Relaxed structures: amorphous SiO2/HfO2 with an oxide layer of 75% Ag and 25% Ge

Each slab has the added oxide between SiO2 below and HfO2 above. Learned potentials melted, quenched and relaxed it. DFT then relaxed only its middle, for up to 12 steps.

A slab (Ag6Ge2Hf24O103Si24), relaxed in r2SCAN:
159
Lattice="10.5 0 0 0 10.5 0 0 0 29" pbc="T T F"
O 8.537 1.519 5.382
O 7.627 9.33 5.418
O 7.318 6.586 5.484
O 9.685 7.836 5.614
O 0.241 3.421 5.724
O 8.149 4.062 5.657
O 1.026 5.926 5.888
Si 9.214 2.897 6.041
O 5.529 4.662 6.029
Si 8.112 7.9 6.048
Si 7.677 0.293 6.112
Si 7.079 5.138 6.218
O 2.837 4.144 6.276
O 6.146 0.677 6.546
Si 1.261 4.443 6.526
Si 0.442 7.311 6.467
O 1.574 8.473 6.732
Si 4.309 4.074 6.954
O 4.557 2.524 7.267
O 8.451 0.153 7.53
O 9.367 2.627 7.639
O 7.882 7.853 7.669
O 7.405 5.312 7.81
Si 5.653 1.527 7.865
O 10.353 6.924 7.917
O 3.285 7.091 8.03
O 0.984 4.418 8.145
Si 2.449 8.462 8.116
Si 8.473 1.536 8.399
O 4.376 4.827 8.389
O 7.002 2.208 8.469
O 3.362 9.729 8.464
Si 7.291 6.694 8.658
O 5.745 7.101 8.806
Si 4.351 6.326 8.965
O 5.129 0.764 9.196
O 1.456 8.326 9.399
Si 0.25 7.263 9.481
Si 1.115 4.361 9.735
Si 3.864 10.474 9.815
O 9.062 1.306 9.893
O 7.902 6.348 10.073
O 0.656 5.871 10.231
O 0.146 3.264 10.323
O 2.601 4.055 10.256
O 2.881 1.036 10.545
O 3.991 6.228 10.528
O 9.721 7.984 10.532
O 4.245 9.34 10.92
Si 9.903 2.045 11.089
Si 8.29 7.502 11.126
O 7.224 8.691 11.244
Si 3.579 4.842 11.303
O 0.537 1.022 11.707
Ag 5.939 2.16 11.685
O 4.851 4.004 11.81
Si 2.142 1.139 12.027
O 7.391 0.675 12.129
O 9.073 2.816 12.252
Ag 6.923 4.673 12.438
O 8.245 6.646 12.503
Si 4.049 9.327 12.547
Si 7.06 9.7 12.546
O 2.672 5.239 12.585
Ag 0.683 6.363 12.726
O 2.833 10.374 12.847
O 2.37 2.472 12.891
O 3.745 7.896 13.222
O 5.526 9.68 13.161
Ag 10.238 3.741 13.746
O 8.069 8.982 13.662
Ag 7.83 2.201 13.918
Si 8.299 7.385 14.006
Hf 2.812 3.975 14.187
O 9.727 6.831 14.466
Si 3.473 7.225 14.686
O 4.073 5.681 14.83
O 7.041 6.881 14.849
O 1.898 7.316 14.919
O 1.149 4.538 15.118
O 3.988 2.793 15.235
O 6.624 1.544 15.515
Ag 5.997 9.835 15.754
O 4.316 7.896 15.934
Ge 5.483 2.696 16.086
Hf 0.528 6.412 16.054
O 6.194 4.28 16.216
Hf 5.777 6.18 16.218
O 9.939 7.828 16.847
O 1.898 6.603 17.608
O 10.067 5.295 17.714
O 7.246 6.542 17.705
O 7.178 9.431 17.738
O 5.039 2.211 17.768
O 2.122 2.296 17.874
O 2.126 9.705 17.923
O 4.705 6.306 17.978
O 4.618 9.679 18.044
O 9.482 2.437 18.051
Hf 3.439 7.955 18.163
Hf 8.575 8.119 18.19
O 9.628 10.101 18.314
Hf 3.357 0.838 18.365
Ge 9.067 4.126 18.517
Si 9.037 1.025 18.837
O 7.414 4.187 19.025
O 7.493 1.107 19.331
Hf 1.014 6.125 19.423
Hf 6.093 6.255 19.448
Hf 6.115 9.628 19.419
Hf 1.201 2.727 19.547
Hf 5.995 2.72 19.515
Hf 0.893 9.59 19.505
O 2.058 4.495 19.701
O 2.114 7.887 19.757
O 10.066 7.865 19.801
O 4.79 7.929 19.895
O 7.296 7.946 19.872
O 2.146 0.844 19.958
O 4.873 0.967 19.959
O 10.041 4.299 19.992
O 5.076 4.42 19.997
O 10.118 1.114 20.064
O 0.771 2.667 21.649
O 6.018 2.672 21.628
O 6.016 6.176 21.63
O 0.77 9.674 21.65
O 6.016 9.683 21.627
O 0.769 6.172 21.651
O 3.489 2.674 21.832
O 8.743 2.669 21.836
O 3.487 6.176 21.828
O 8.744 6.173 21.839
O 3.487 9.675 21.83
O 8.743 9.672 21.834
Hf 4.606 0.925 22.111
Hf 9.861 0.921 22.131
Hf 4.605 4.425 22.112
Hf 9.858 4.42 22.133
Hf 4.604 7.927 22.109
Hf 9.859 7.923 22.133
Hf 2.025 2.671 23.231
Hf 7.266 2.67 23.217
Hf 2.026 6.173 23.231
Hf 7.266 6.173 23.218
Hf 2.025 9.673 23.232
Hf 7.267 9.674 23.215
O 0.73 0.925 23.608
O 3.175 0.922 23.648
O 5.974 0.929 23.587
O 8.416 0.92 23.65
O 0.728 4.422 23.608
O 3.173 4.425 23.646
O 5.973 4.427 23.585
O 8.412 4.42 23.649
O 0.73 7.924 23.608
O 3.174 7.923 23.647
O 5.974 7.932 23.581
O 8.414 7.924 23.651

A slab (Ag6Ge2Hf24O103Si24), relaxed in r2SCAN:
159
Lattice="10.5 0 0 0 10.5 0 0 0 29" pbc="T T F"
O 0.289 7.352 5.42
O 8.168 8.371 5.418
O 5.524 9.154 5.55
O 7.539 0.433 5.578
O 8.546 5.795 5.627
O 2.95 8.216 5.625
O 7.878 3.098 5.954
Si 9.219 7.242 5.952
Si 7.068 9.426 6.02
O 3.415 0.221 6.28
O 9.895 1.526 6.347
O 10.325 4.081 6.325
Si 1.636 7.568 6.346
Si 4.06 9.236 6.279
Si 8.732 4.411 6.446
Si 8.265 1.59 6.455
O 1.94 2.366 6.473
Si 0.412 2.685 6.889
O 2.099 6.208 7.119
Si 2.875 1.327 7.324
O 1.203 8.597 7.536
O 9.375 7.399 7.57
O 7.112 9.356 7.652
O 4.313 8.902 7.83
O 7.849 1.303 8.034
O 4.19 2.051 7.97
O 8.316 4.594 7.99
Si 10.303 8.498 8.333
O 9.588 9.929 8.284
O 1.874 0.763 8.514
O 0.317 2.795 8.518
O 5.764 4.244 8.519
O 3.12 4.274 8.544
Si 2.657 5.803 8.593
Si 8.041 10.284 8.619
Si 4.426 3.384 8.872
O 3.954 6.67 9.049
Si 7.227 4.561 9.166
Si 4.17 8.255 9.293
Si 0.984 1.72 9.516
O 1.488 5.93 9.665
O 7.435 5.995 9.936
O 0.053 8.127 9.875
O 2.936 8.901 10.154
O 7.723 10.068 10.167
O 7.457 3.426 10.299
O 5.43 8.373 10.308
O 10.419 0.991 10.497
O 1.906 2.56 10.496
O 4.444 3.002 10.459
Si 0.66 6.848 10.67
O 9.918 5.971 11.144
Si 8.331 6.275 11.272
Si 3.145 2.875 11.448
O 8.304 7.86 11.638
Si 7.97 9.453 11.649
Si 2.579 8.717 11.735
Si 7.719 3.47 11.896
O 1.637 7.399 11.852
Si 5.482 8.312 11.936
Si 9.908 1.222 12.039
O 9.006 2.548 12.159
O 2.8 4.262 12.19
O 7.963 5.051 12.305
O 6.508 9.503 12.409
O 1.834 9.932 12.427
O 9.07 10.36 12.392
O 3.254 1.641 12.506
Ag 4.376 5.533 12.549
O 5.957 6.923 12.54
O 4.001 8.617 12.536
O 6.469 2.948 12.78
O 0.614 1.5 13.083
Si 2.075 0.797 13.279
Ag 2.49 4.031 14.229
Ag 6.605 5.788 14.244
Ge 6.537 2.583 14.532
Ag 5.296 9.861 14.678
O 2.489 0.645 14.809
O 7.75 1.355 14.764
O 5.071 1.741 15.018
O 6.708 4.058 15.426
Ag 4.36 5.366 15.754
O 2.716 3.5 16.182
Hf 3.542 1.679 16.258
O 9.525 9.623 16.389
Hf 8.11 0.401 16.474
O 6.368 9.799 16.653
O 3.822 0.308 17.707
O 8.62 1.972 17.667
Ag 6.355 3.869 17.81
O 4.393 2.713 17.891
O 4.106 5.505 17.927
O 8.329 4.995 17.973
O 1.187 7.951 18.014
O 1.058 2.637 18.076
O 0.97 5.143 18.083
O 4.576 8.279 18.114
O 1.14 10.464 18.13
Ge 6.186 9.149 18.343
Hf 10.049 9.201 18.284
Hf 9.884 3.799 18.418
Hf 2.727 3.94 18.366
Hf 2.773 9.156 18.519
O 7.969 10.009 18.472
O 6.695 7.565 18.983
O 9.615 7.528 19.382
Hf 4.523 1.356 19.519
Hf 1.056 6.519 19.547
Hf 4.604 6.564 19.489
Hf 1.086 1.316 19.64
Hf 8.135 1.258 19.613
Hf 8.041 6.176 19.561
O 6.385 2.155 19.659
O 5.783 10.128 19.793
O 2.818 2.471 19.872
O 9.761 2.45 19.929
O 2.833 7.64 19.888
O 2.745 5.143 20.047
O 9.897 10.373 20.034
O 9.84 5.07 20.078
O 6.219 5.291 20.075
O 2.794 10.417 20.097
O 1.026 1.032 21.711
O 4.522 1.029 21.71
O 8.025 1.027 21.71
O 1.018 6.28 21.706
O 4.525 6.278 21.707
O 8.027 6.277 21.707
O 8.025 3.749 21.897
O 1.023 3.754 21.901
O 4.525 3.752 21.901
O 1.025 9.006 21.902
O 4.524 9.002 21.899
O 8.025 9.002 21.898
Hf 2.774 4.87 22.189
Hf 6.276 4.869 22.19
Hf 9.773 4.872 22.189
Hf 2.775 10.123 22.194
Hf 6.275 10.12 22.192
Hf 9.775 10.122 22.193
Hf 1.024 2.287 23.294
Hf 4.524 2.285 23.293
Hf 8.024 2.285 23.292
Hf 1.023 7.534 23.29
Hf 4.524 7.535 23.289
Hf 8.025 7.534 23.29
O 2.775 0.995 23.666
O 6.274 0.993 23.661
O 9.775 0.994 23.665
O 2.774 3.437 23.719
O 6.276 3.436 23.72
O 9.772 3.436 23.719
O 2.77 6.245 23.657
O 6.276 6.243 23.66
O 9.774 6.243 23.663
O 2.775 8.685 23.719
O 6.273 8.684 23.718
O 9.773 8.685 23.719

A slab (Ag6Ge2Hf24O103Si24), relaxed in r2SCAN:
159
Lattice="10.5 0 0 0 10.5 0 0 0 29" pbc="T T F"
O 8.62 4.161 5.433
O 5.714 4.137 5.625
O 0.747 5.16 5.591
O 2.702 7.331 5.718
O 5.277 7.773 5.904
O 7.341 6.293 6.042
O 3.892 2.138 6.053
Si 7.195 4.681 6.103
O 3.81 9.864 6.23
Si 10.064 4.243 6.252
O 3.202 4.806 6.341
Si 2.022 5.938 6.308
Si 4.367 3.67 6.475
Si 3.845 8.242 6.472
O 0.061 2.708 6.601
O 7.486 8.92 6.691
Si 6.628 7.547 6.758
O 9.301 0.423 6.871
Si 3.911 0.792 7.011
Si 8.727 9.537 7.522
O 7.202 4.192 7.641
O 9.757 8.275 7.604
Si 9.943 1.676 7.726
O 9.688 4.899 7.704
O 1.394 6.51 7.69
O 2.667 0.768 8.021
O 5.21 1.019 8.007
O 4.679 3.568 8.065
O 3.847 7.892 8.076
O 6.277 7.185 8.325
Si 0.535 7.675 8.411
Si 8.517 4.153 8.561
O 8.979 2.593 8.677
O 1.433 8.998 8.654
O 0.371 0.977 8.857
Si 5.148 2.332 8.993
O 8.257 10.079 8.972
Si 1.675 0.043 9.058
Si 4.896 7.31 9.183
O 4.357 5.912 9.789
O 0.056 7.118 9.846
O 6.398 2.766 9.904
O 3.926 1.959 10.011
O 8.55 4.86 9.976
Ag 1.785 3.193 10.114
O 4.859 8.255 10.456
O 2.241 0.133 10.589
Si 8.291 10.184 10.608
O 1.958 5.704 10.892
O 7.12 9.164 11.123
Si 3.534 0.911 11.191
O 7.797 1.117 11.224
O 10.427 3.207 11.194
Si 3.567 5.575 11.169
Si 0.628 6.574 11.249
Si 9.285 4.297 11.346
O 9.68 9.783 11.263
Si 6.996 2.493 11.421
O 3.863 4.013 11.446
O 4.808 0.011 11.513
Si 5.594 9.104 11.596
O 7.953 3.643 12.029
O 9.96 5.683 11.964
Ag 0.056 1.181 12.236
O 1.063 7.799 12.22
O 3.25 1.793 12.539
O 5.753 2.45 12.454
O 3.972 6.329 12.502
Si 4.284 3.082 12.716
Ag 8.926 8.319 12.809
O 5.477 8.594 13.098
Si 1.506 8.471 13.617
O 1.838 10.038 13.738
O 4.17 3.885 14.08
O 9.465 3.386 14.428
Hf 3.724 5.83 14.419
O 2.607 7.569 14.396
O 7.637 7.763 14.496
Ag 4.18 0.224 14.579
O 1.555 5.219 14.582
Si 6.087 8.198 14.578
O 0.334 8.353 14.802
O 5.32 6.82 15.045
Ge 0.136 4.378 15.181
Ag 8.627 9.617 15.22
O 10.022 0.799 15.523
O 5.85 9.502 15.522
O 7.086 1.51 15.734
Hf 1.129 10.26 15.816
O 9.925 5.891 15.905
Hf 1.234 6.918 16.038
O 2.641 0.966 16.147
Hf 8.834 2.307 16.155
O 3.069 5.961 16.502
Ag 7.191 6.271 16.473
O 0.209 3.607 16.796
O 1.94 8.602 16.908
Hf 6.591 0.262 17.178
O 8.137 3.939 17.415
O 7.838 9.258 17.489
O 4.66 10.109 17.876
O 8.534 1.388 17.986
Hf 9.737 5.184 17.982
O 0.96 10.444 18
Hf 2.849 0.578 18.104
Ge 3.778 6.14 18.085
O 0.608 6.744 18.055
O 5.292 7.047 18.143
O 6.104 1.828 18.529
O 8.358 6.533 18.517
O 3.732 4.605 18.821
Hf 1.211 8.535 18.941
O 3.098 2.058 19.235
Hf 7.996 2.903 19.18
O 2.951 7.254 19.163
Hf 8.155 8.334 19.186
Hf 4.63 8.609 19.234
Hf 4.783 3.04 19.332
O 9.655 4.103 19.642
O 9.905 9.076 19.693
O 2.855 9.639 19.7
O 6.452 4.128 19.787
O 6.434 9.303 19.776
O 1.138 2.959 21.372
O 4.636 2.964 21.37
O 8.145 2.958 21.372
O 1.141 8.208 21.38
O 4.64 8.212 21.378
O 8.149 8.207 21.381
O 1.137 0.236 21.575
O 4.638 0.238 21.569
O 8.141 0.234 21.574
O 1.139 5.486 21.573
O 4.641 5.49 21.565
O 8.142 5.487 21.57
Hf 2.89 4.376 21.854
Hf 6.39 4.377 21.853
Hf 9.891 4.373 21.858
Hf 2.887 9.624 21.862
Hf 6.389 9.625 21.862
Hf 9.891 9.622 21.866
Hf 1.138 1.713 22.96
Hf 4.638 1.714 22.954
Hf 8.139 1.711 22.958
Hf 1.141 6.959 22.964
Hf 4.642 6.96 22.96
Hf 8.144 6.958 22.963
O 2.887 3.008 23.328
O 6.387 3.007 23.324
O 9.888 3.007 23.334
O 2.889 8.256 23.336
O 6.392 8.256 23.334
O 9.894 8.254 23.343
O 2.889 0.568 23.384
O 6.387 0.567 23.382
O 9.887 0.565 23.388
O 2.894 5.813 23.381
O 6.391 5.814 23.381
O 9.89 5.812 23.386

A slab (Ag6Ge2Hf24O103Si24), relaxed in r2SCAN:
159
Lattice="10.5 0 0 0 10.5 0 0 0 29" pbc="T T F"
O 6.755 5.609 5.5
O 3.919 6.022 5.49
O 9.316 6.219 5.508
O 10.026 8.776 5.506
O 8.464 3.611 5.675
O 1.366 6.71 5.673
O 8.96 0.891 5.889
Si 8.218 5.173 6.074
Si 10.4 7.28 6.074
O 2.693 2.35 6.187
O 5.055 3.831 6.241
Si 5.292 5.45 6.174
O 0.951 0.298 6.354
Si 9.948 10.167 6.357
Si 2.692 6.386 6.524
Si 8.991 2.382 6.593
O 4.995 1.237 6.881
Si 4.161 2.634 6.859
O 0.071 2.704 6.866
Si 1.38 1.749 6.952
O 3.12 7.67 7.419
O 5.401 6.365 7.541
O 5.299 9.043 7.493
O 2.547 5.173 7.618
O 8.339 5.241 7.692
O 10.437 7.407 7.705
O 8.08 2.36 7.947
O 9.418 9.768 7.855
Si 5.199 0.071 8.008
Si 4.609 7.704 8.076
O 3.86 3.095 8.381
O 1.715 1.569 8.516
O 6.625 0.3 8.715
Si 9.597 8.398 8.705
Si 3.162 4.442 8.945
O 3.906 0.121 8.986
O 8.208 7.57 8.974
Si 8.342 5.941 9.133
Si 7.686 1.446 9.234
Si 2.695 0.904 9.697
O 4.517 7.752 9.703
O 4.223 5.257 9.839
O 7.061 5.449 9.948
O 8.982 0.957 9.958
Ag 10.184 2.808 9.957
O 2.041 4.103 10.133
O 9.686 5.733 10.069
O 6.943 2.576 10.203
O 10.191 8.34 10.216
O 3.396 2.008 10.653
O 1.815 0.081 10.819
Si 4.283 6.566 10.801
Si 9.79 7.029 11.128
Si 2.522 3.139 11.405
Si 7.038 5.889 11.497
O 2.976 6.713 11.719
Si 7.01 2.797 11.776
O 5.577 6.482 11.798
O 8.261 6.934 11.814
O 1.168 2.385 11.92
Si 1.071 0.731 12.15
O 10.053 0.221 12.157
O 7.255 4.421 12.257
O 0.324 6.989 12.31
O 5.627 2.297 12.383
O 8.164 2.029 12.593
O 3.492 3.729 12.557
Si 8.752 0.576 13.018
Ge 1.83 6.491 13.043
O 7.738 9.824 13.05
Si 4.65 2.998 13.47
O 1.408 4.864 13.527
O 1.547 0.485 13.67
O 4.102 1.75 14.345
O 9.376 4.479 14.288
O 5.532 4.009 14.361
O 7.189 6.721 14.45
O 2.226 7.525 14.369
Ag 3.251 9.603 14.428
Hf 7.443 4.818 14.54
O 9.209 0.778 14.6
Hf 8.003 8.503 14.559
Si 0.417 4.453 14.809
Ag 5.706 0.428 14.955
O 9.821 8.165 14.969
O 0.782 2.934 15.315
Hf 0.478 0.95 15.491
O 0.711 5.625 15.899
O 7.049 9.545 15.964
Hf 0.939 7.588 16.07
O 1.442 9.751 16.082
Ag 3.119 1.698 16.201
Ag 8.057 1.828 16.378
O 7.483 4.263 16.382
Ag 5.505 2.838 16.73
O 10.204 0.759 17.437
O 10.259 8.207 17.649
O 5.238 0.749 17.694
O 5.126 8.073 17.69
O 2.281 7.876 17.772
O 9.693 4.38 17.944
Hf 6.301 9.586 17.91
O 2.36 1.088 18.047
Hf 1.26 9.749 18.199
O 5.628 4.448 18.278
Hf 7.715 4.491 18.33
O 7.856 2.374 18.711
O 2.583 4.402 18.716
O 7.871 6.463 18.79
O 8.021 9.655 18.932
Hf 3.815 7.944 19.137
Hf 9.198 1.033 19.234
Hf 0.629 4.416 19.182
Hf 3.914 0.834 19.281
Hf 9.182 7.818 19.256
Ge 4.218 4.431 19.37
O 2.699 9.647 19.581
O 5.176 9.654 19.738
O 0.034 2.56 19.802
O 4.602 2.693 19.81
O 4.544 6.155 19.819
O 0.061 6.26 19.805
O 10.429 9.759 19.771
O 3.852 0.923 21.413
O 9.102 0.928 21.411
O 3.856 4.424 21.414
O 9.105 4.429 21.413
O 3.858 7.929 21.416
O 9.109 7.921 21.414
O 1.127 0.923 21.607
O 6.376 0.924 21.61
O 1.131 4.424 21.609
O 6.38 4.425 21.608
O 1.136 7.923 21.608
O 6.383 7.922 21.609
Hf 0.013 2.674 21.894
Hf 5.262 2.675 21.897
Hf 0.015 6.174 21.898
Hf 5.266 6.173 21.898
Hf 0.015 9.672 21.894
Hf 5.264 9.672 21.898
Hf 2.598 0.922 22.996
Hf 7.847 0.924 22.995
Hf 2.598 4.421 22.997
Hf 7.85 4.424 22.997
Hf 2.602 7.922 22.999
Hf 7.852 7.922 22.998
O 1.449 2.671 23.424
O 3.889 2.673 23.366
O 6.699 2.675 23.425
O 9.14 2.676 23.363
O 1.452 6.174 23.427
O 3.893 6.171 23.367
O 6.703 6.173 23.427
O 9.144 6.173 23.369
O 1.451 9.671 23.423
O 3.893 9.674 23.371
O 6.702 9.672 23.424
O 9.142 9.676 23.362

A slab (Ag6Ge2Hf24O103Si24), relaxed in r2SCAN:
159
Lattice="10.5 0 0 0 10.5 0 0 0 29" pbc="T T F"
O 9.346 1.275 5.442
O 10.116 6.56 5.427
O 10.09 9.16 5.358
O 9.196 4.045 5.574
O 2.081 8.043 5.667
Si 0.441 7.893 5.939
O 7.469 5.895 6.108
Si 9.2 10.285 6.134
Si 9.087 5.543 6.219
O 7.614 9.796 6.23
O 4.703 9.292 6.258
O 5.853 1.203 6.424
Si 9.341 2.633 6.363
O 4.55 5.86 6.414
Si 3.198 8.731 6.739
Si 6.062 10.117 6.769
O 5.995 3.833 6.885
Si 6.083 5.442 6.881
O 8.076 2.392 7.342
O 0.166 2.857 7.265
O 2.293 9.936 7.334
Si 6.465 2.39 7.367
O 10.027 10.475 7.539
Si 3.392 6.002 7.616
O 0.282 7.858 7.581
O 1.754 5.787 7.682
O 9.614 5.577 7.795
O 3.493 7.612 7.892
Si 1.002 10.329 8.233
O 6.267 6.156 8.324
Si 0.398 6.431 8.391
O 6.15 9.936 8.386
O 3.85 4.76 8.585
O 1.461 1.271 8.815
Si 0.568 2.601 8.807
O 6.029 2.026 8.885
Ag 8.655 8.834 9.126
O 1.502 3.747 9.44
Si 6.178 0.568 9.578
O 9.705 2.341 9.636
O 0.661 9.498 9.576
Si 3.045 4.1 9.895
Si 6.619 6.227 9.912
O 0.469 6.6 9.973
O 7.911 7.124 10.175
O 7.672 0.582 10.29
O 6.819 4.632 10.275
O 4.909 0.166 10.462
O 3.715 2.762 10.542
O 5.344 6.928 10.695
Si 8.919 1.558 10.81
O 2.743 7.665 10.83
O 3.045 5.136 11.103
Si 0.757 9.958 11.145
Si 1.274 7.143 11.3
O 2.275 10.449 11.401
O 10.052 0.532 11.463
Si 4.145 7.416 11.639
O 8.28 2.756 11.705
Si 7.072 3.901 11.709
Si 3.878 10.412 11.702
O 0.513 8.51 11.868
Si 4.208 2.692 12.115
O 5.756 3.101 12.164
Ag 8.864 7.264 12.156
O 4.363 8.953 12.281
O 1.316 6.063 12.492
O 7.352 5.181 12.627
O 4.109 1.167 12.68
Si 2.771 5.272 12.878
O 3.249 3.637 13.028
O 3.928 6.49 12.963
Ag 10.113 4.04 13.897
O 9.336 6.139 14.058
Si 7.808 5.566 14.177
O 1.114 2.405 14.496
Ag 5.23 8.617 14.467
O 2.388 5.147 14.552
O 7.816 4.113 14.849
O 6.812 6.678 14.78
Ge 2.399 3.471 15.186
O 6.788 9.401 15.722
O 3.85 2.798 15.75
O 9.131 2.009 16.027
O 6.471 2.083 15.952
Ag 0.222 6.071 16.018
Ge 0.357 1.947 16.161
Ag 3.69 6.639 16.237
Hf 7.402 7.572 16.572
O 1.265 3.522 16.682
Hf 7.392 0.526 16.768
O 1.258 0.649 16.795
Hf 7.604 3.712 16.815
O 8.382 5.752 16.898
O 8.942 8.78 16.898
Hf 4.936 2.305 17.395
O 5.52 7.443 17.437
O 5.662 4.313 17.452
O 5.415 0.258 17.569
O 2.036 5.832 17.673
O 8.964 0.476 18.119
O 2.094 8.922 18.052
O 9.104 3.778 18.19
O 7.131 2.183 18.311
O 3.173 2.196 18.425
Hf 1.898 0.387 18.742
Hf 1.89 3.863 18.705
O 7.701 7.397 18.726
Hf 9.009 5.761 18.937
Hf 9.082 9.008 18.856
Hf 5.25 9.164 18.886
O 0.585 2.196 19.021
Hf 5.353 5.821 18.96
O 10.359 7.371 19.002
Hf 1.969 7.298 19.058
Hf 9.056 2.056 19.252
O 4.05 7.454 19.386
O 3.704 4.733 19.466
O 7.123 9.738 19.491
O 0.352 4.869 19.576
O 7.156 4.993 19.555
O 0.245 10.024 19.601
O 3.715 10.187 19.56
O 1.964 0.923 21.14
O 5.476 0.918 21.144
O 8.976 0.922 21.142
O 1.959 6.171 21.137
O 5.475 6.168 21.139
O 8.964 6.173 21.14
O 1.965 3.647 21.331
O 5.468 3.642 21.328
O 8.965 3.646 21.332
O 1.97 8.898 21.326
O 5.473 8.895 21.332
O 8.971 8.896 21.337
Hf 0.214 4.766 21.621
Hf 3.716 4.761 21.618
Hf 7.217 4.765 21.623
Hf 0.221 10.018 21.624
Hf 3.721 10.014 21.623
Hf 7.224 10.013 21.626
Hf 1.966 2.18 22.722
Hf 5.469 2.18 22.723
Hf 8.968 2.18 22.723
Hf 1.967 7.431 22.717
Hf 5.47 7.427 22.72
Hf 8.97 7.428 22.724
O 0.221 0.889 23.097
O 3.718 0.889 23.091
O 7.224 0.89 23.095
O 3.717 3.329 23.148
O 0.214 6.139 23.092
O 3.717 6.138 23.082
O 7.219 6.138 23.096
O 3.718 8.578 23.148
O 0.216 3.332 23.15
O 7.214 3.331 23.152
O 0.223 8.581 23.15
O 7.218 8.58 23.154

A slab (Ag6Ge2Hf24O103Si24), relaxed in r2SCAN:
159
Lattice="10.5 0 0 0 10.5 0 0 0 29" pbc="T T F"
O 8.869 8.301 5.468
O 10.175 5.834 5.589
O 0.759 0.532 5.725
O 6.502 7.397 5.715
O 6.655 10.052 5.718
O 0.396 3.266 5.77
O 6.299 2.237 5.854
O 8.28 4 5.869
O 0.887 8.255 6.029
Si 7.415 8.677 6.112
Si 10.03 7.358 6.155
Si 9.808 4.388 6.263
O 5.803 4.938 6.267
Si 6.811 3.659 6.46
Si 0.844 1.93 6.575
Si 6.358 0.833 6.699
Si 0.954 9.727 6.711
Si 6.037 6.415 6.91
O 2.39 1.992 7.138
O 4.859 0.7 7.415
O 2.43 9.941 7.379
O 7.738 0.859 7.597
O 4.779 7.23 7.552
O 9.678 7.114 7.719
O 10.159 9.803 7.733
Si 3.263 0.778 7.849
O 10.222 1.77 7.775
O 7.6 8.695 7.754
O 9.866 4.404 7.878
O 6.827 3.411 8.057
O 7.197 6.24 8.069
Si 9.21 0.554 8.244
Si 8.287 7.394 8.487
O 2.878 5.903 8.619
O 4.265 3.652 8.876
Si 3.914 7.117 8.895
Si 5.731 4.296 9.199
O 1.561 3.793 9.276
Si 0.113 4.515 9.296
O 3.156 0.605 9.449
Si 3.019 4.476 9.501
O 5.163 5.902 9.537
O 3.671 8.442 9.744
O 8.972 0.464 9.831
O 0.396 6.047 9.768
O 8.681 7.472 10.044
Si 3.894 9.962 10.317
O 9.644 3.954 10.488
O 5.427 0.002 10.579
O 6.021 3.794 10.716
Si 10.076 7.002 10.771
O 3.379 4.38 11.104
O 0.581 8.159 11.256
Si 9.29 0.41 11.403
O 0.422 0.34 11.69
Si 4.761 3.739 11.79
O 3.515 10.142 11.914
Si 9.384 4.506 11.998
Si 4.937 0.572 12.071
O 4.582 2.132 12.106
O 9.685 6.082 12.074
O 8.505 1.558 12.201
O 9.047 9.475 12.178
Si 0.201 9.333 12.357
O 7.938 4.06 12.627
O 10.166 3.479 13.089
O 4.977 4.503 13.169
O 5.882 0.104 13.253
Si 8.654 2.732 13.288
Ag 2.926 8.049 13.367
O 0.867 9.055 13.768
O 6.845 8.219 14.246
Si 5.999 9.497 14.472
Ag 1.224 4.255 14.742
O 8.27 2.272 14.755
O 4.014 6.651 14.841
Ag 0.342 7.298 14.822
O 4.451 9.246 14.954
Hf 4.901 4.774 15.124
Ag 8.144 6.78 15.07
O 5.432 2.64 15.239
O 6.642 0.004 15.657
Ge 6.845 1.783 15.672
O 10.037 5.551 15.687
Ag 3.208 1.941 15.823
O 3.084 4.26 15.934
O 6.611 5.141 16.023
Ge 3.983 7.885 16.117
O 2.497 8.716 16.692
Ag 0.041 9.54 16.704
O 7.497 1.642 17.306
O 1.782 0.946 17.394
O 4.342 6.557 17.396
O 5.021 8.907 17.458
Hf 10.167 5.297 17.639
O 1.49 6.306 17.626
O 8.437 9.367 17.645
O 4.857 0.995 17.706
O 4.971 4.03 17.815
O 8.378 6.482 17.791
Hf 3 4.858 17.941
Hf 6.659 10.146 17.881
Hf 3.286 10.202 17.934
O 1.04 3.777 18
Hf 6.894 4.921 18.017
O 8.734 3.897 18.096
Hf 1.459 2.101 19.053
Hf 8.285 2.22 19.141
Hf 8.63 7.926 19.128
O 10.484 8.79 19.093
Hf 4.925 2.445 19.159
Hf 1.484 7.543 19.215
Hf 4.918 7.54 19.172
O 3.114 3.362 19.332
O 3.173 8.733 19.348
O 6.666 8.685 19.357
O 10.113 1.38 19.519
O 6.691 3.428 19.5
O 3.115 0.883 19.637
O 6.729 0.863 19.593
O 6.377 6.116 19.551
O 10.225 6.243 19.597
O 3.202 6.137 19.651
O 1.398 2.11 21.262
O 4.901 2.106 21.262
O 8.406 2.109 21.266
O 1.401 7.361 21.274
O 4.903 7.356 21.271
O 8.409 7.358 21.27
O 1.405 4.834 21.47
O 4.901 4.83 21.46
O 8.406 4.832 21.465
O 1.405 10.081 21.462
O 4.906 10.079 21.456
O 8.409 10.081 21.46
Hf 3.156 0.696 21.742
Hf 6.657 0.696 21.745
Hf 10.157 0.7 21.748
Hf 3.154 5.948 21.758
Hf 6.654 5.947 21.751
Hf 10.155 5.95 21.758
Hf 4.902 3.358 22.847
Hf 1.403 3.358 22.852
Hf 8.404 3.361 22.852
Hf 1.406 8.614 22.857
Hf 4.907 8.612 22.852
Hf 8.408 8.612 22.852
O 3.151 2.065 23.213
O 6.653 2.065 23.218
O 10.153 2.068 23.223
O 3.156 7.319 23.228
O 6.659 7.317 23.223
O 10.155 7.32 23.232
O 3.155 4.507 23.285
O 6.65 4.507 23.275
O 10.153 4.509 23.284
O 3.159 9.762 23.275
O 6.657 9.759 23.273
O 10.157 9.764 23.28
